Relaxed structures from a DFT study of a free-standing (0001) film of 6 cation layers cut from wurtzite (P63mc) ZnO; 2×2 cell, with 2 × (NH2⁻ added on the positive face and H⁺ added on the negative face) per 36 Å² cell

They can include metastable forms, forms that only their symmetry keeps from distorting, and reference structures, such as a clean host or a free molecule. Many lattices were held, and may come from another functional. Learned potentials proposed many of the starting structures, and made any amorphous part.

A film (6 H, 2 N, 24 O and 24 Zn atoms), relaxed in r2SCAN+rVV10:
56
Lattice="6.4613 0 0 3.2307 5.5957 0 0 0 30.8" pbc="T T F"
H 3.281 1.892 7.023
H 8.134 4.689 7.026
O 3.263 1.88 7.987
O 6.506 1.885 7.975
O 4.887 4.683 7.964
O 8.111 4.678 7.99
Zn 1.543 0.884 8.574
Zn 4.98 1.008 8.644
Zn 6.385 3.685 8.57
Zn 3.369 3.804 8.647
O 1.646 0.938 10.571
O 4.853 0.935 10.58
O 3.243 3.727 10.582
O 6.486 3.741 10.567
Zn 3.236 1.863 11.247
Zn 6.496 1.877 11.2
Zn 4.878 4.673 11.219
Zn 8.084 4.661 11.224
O 3.249 1.868 13.208
O 6.485 1.872 13.167
O 4.863 4.665 13.191
O 8.101 4.67 13.181
Zn 1.622 0.936 13.84
Zn 4.881 0.938 13.823
Zn 3.245 3.739 13.843
Zn 6.489 3.732 13.818
O 1.614 0.938 15.807
O 4.894 0.938 15.784
O 3.231 3.737 15.81
O 6.507 3.735 15.78
Zn 3.265 1.849 16.395
Zn 4.882 4.648 16.397
Zn 6.471 1.894 16.483
Zn 8.085 4.691 16.481
O 3.282 1.803 18.349
O 4.898 4.601 18.35
O 6.47 1.922 18.457
O 8.084 4.719 18.456
Zn 1.634 0.892 18.906
Zn 3.249 3.689 18.906
Zn 4.879 0.981 19.173
Zn 6.495 3.779 19.174
O 1.593 0.756 20.82
O 3.208 3.554 20.819
O 4.906 1.042 21.206
O 6.521 3.839 21.207
Zn 3.091 1.782 21.635
Zn 4.706 4.58 21.635
Zn 6.675 1.904 21.698
Zn 8.29 4.702 21.697
N 1.691 2.004 23.159
N 3.307 4.801 23.159
H 0.086 0.012 23.777
H 1.706 1.192 23.771
H 1.701 2.81 23.777
H 3.321 3.99 23.771

A film (6 H, 2 N, 24 O and 24 Zn atoms), relaxed in r2SCAN+rVV10:
56
Lattice="6.4613 0 0 3.2307 5.5957 0 0 0 31" pbc="T T F"
H 3.292 1.886 7.009
H 8.135 4.694 7.011
O 4.892 4.681 7.949
O 3.267 1.877 7.973
O 6.505 1.881 7.954
O 8.113 4.677 7.975
Zn 1.544 0.882 8.552
Zn 4.984 1.005 8.636
Zn 6.39 3.68 8.551
Zn 3.371 3.802 8.625
O 6.494 3.734 10.549
O 1.648 0.935 10.55
O 4.856 0.93 10.571
O 3.245 3.724 10.561
Zn 3.236 1.861 11.226
Zn 6.501 1.872 11.19
Zn 4.883 4.668 11.19
Zn 8.089 4.655 11.217
O 3.243 1.866 13.188
O 6.486 1.861 13.16
O 4.866 4.653 13.159
O 8.101 4.659 13.174
Zn 1.627 0.916 13.819
Zn 4.871 0.932 13.799
Zn 3.255 3.736 13.83
Zn 6.482 3.726 13.807
O 1.622 0.895 15.786
O 4.863 0.928 15.76
O 3.245 3.739 15.796
O 6.491 3.723 15.77
Zn 3.242 1.854 16.378
Zn 6.472 1.859 16.407
Zn 8.084 4.674 16.44
Zn 4.883 4.628 16.457
O 3.22 1.854 18.331
O 6.47 1.857 18.365
O 4.914 4.576 18.435
O 8.081 4.705 18.409
Zn 1.619 0.906 18.952
Zn 3.209 3.7 18.972
Zn 4.841 0.991 19.081
Zn 6.574 3.659 19.118
O 1.586 0.796 20.884
O 3.188 3.753 20.944
O 4.766 1.152 21.005
O 6.615 3.679 21.158
Zn 4.913 4.514 21.157
Zn 3.097 1.889 21.679
Zn 8.153 4.85 21.689
Zn 6.63 1.684 22.02
N 1.881 2.178 23.228
N 5.795 0.149 23.254
H 1.967 3.09 23.671
H 3.225 5.224 23.826
H 5.144 0.564 23.917
H 1.919 1.506 23.991

A film (6 H, 2 N, 24 O and 24 Zn atoms), relaxed in r2SCAN+rVV10:
56
Lattice="6.4613 0 0 3.2307 5.5957 0 0 0 30.8" pbc="T T F"
H 3.271 1.879 7.019
H 8.116 4.678 7.015
O 3.253 1.869 7.983
O 6.494 1.876 7.956
O 4.878 4.673 7.966
O 8.098 4.668 7.979
Zn 1.528 0.876 8.565
Zn 4.975 0.996 8.635
Zn 6.378 3.672 8.566
Zn 3.354 3.795 8.636
O 1.622 0.932 10.563
O 4.842 0.921 10.571
O 3.221 3.721 10.572
O 6.475 3.728 10.563
Zn 3.222 1.852 11.218
Zn 6.475 1.869 11.211
Zn 4.863 4.663 11.197
Zn 8.066 4.653 11.235
O 3.235 1.856 13.175
O 6.461 1.865 13.182
O 4.849 4.653 13.164
O 8.077 4.664 13.197
Zn 1.618 0.921 13.807
Zn 4.847 0.936 13.841
Zn 3.239 3.722 13.81
Zn 6.456 3.73 13.835
O 1.623 0.91 15.767
O 4.841 0.946 15.808
O 3.24 3.708 15.77
O 6.456 3.743 15.804
Zn 6.49 1.861 16.406
Zn 8.104 4.658 16.404
Zn 3.203 1.862 16.458
Zn 4.82 4.66 16.459
O 3.172 1.853 18.428
O 6.533 1.872 18.363
O 4.787 4.652 18.429
O 8.148 4.669 18.362
Zn 4.87 0.964 18.903
Zn 6.486 3.763 18.904
Zn 1.596 0.893 19.166
Zn 3.211 3.691 19.165
O 4.915 1.104 20.819
O 6.53 3.902 20.82
O 1.588 0.826 21.208
O 3.203 3.624 21.207
Zn 3.407 0.085 21.626
Zn 5.022 2.882 21.626
Zn 7.9 2.757 21.714
Zn 9.515 5.555 21.714
N 6.414 2.663 23.164
N 8.03 5.461 23.164
H 4.781 0.679 23.773
H 6.399 1.859 23.785
H 6.396 3.477 23.772
H 8.015 4.656 23.785
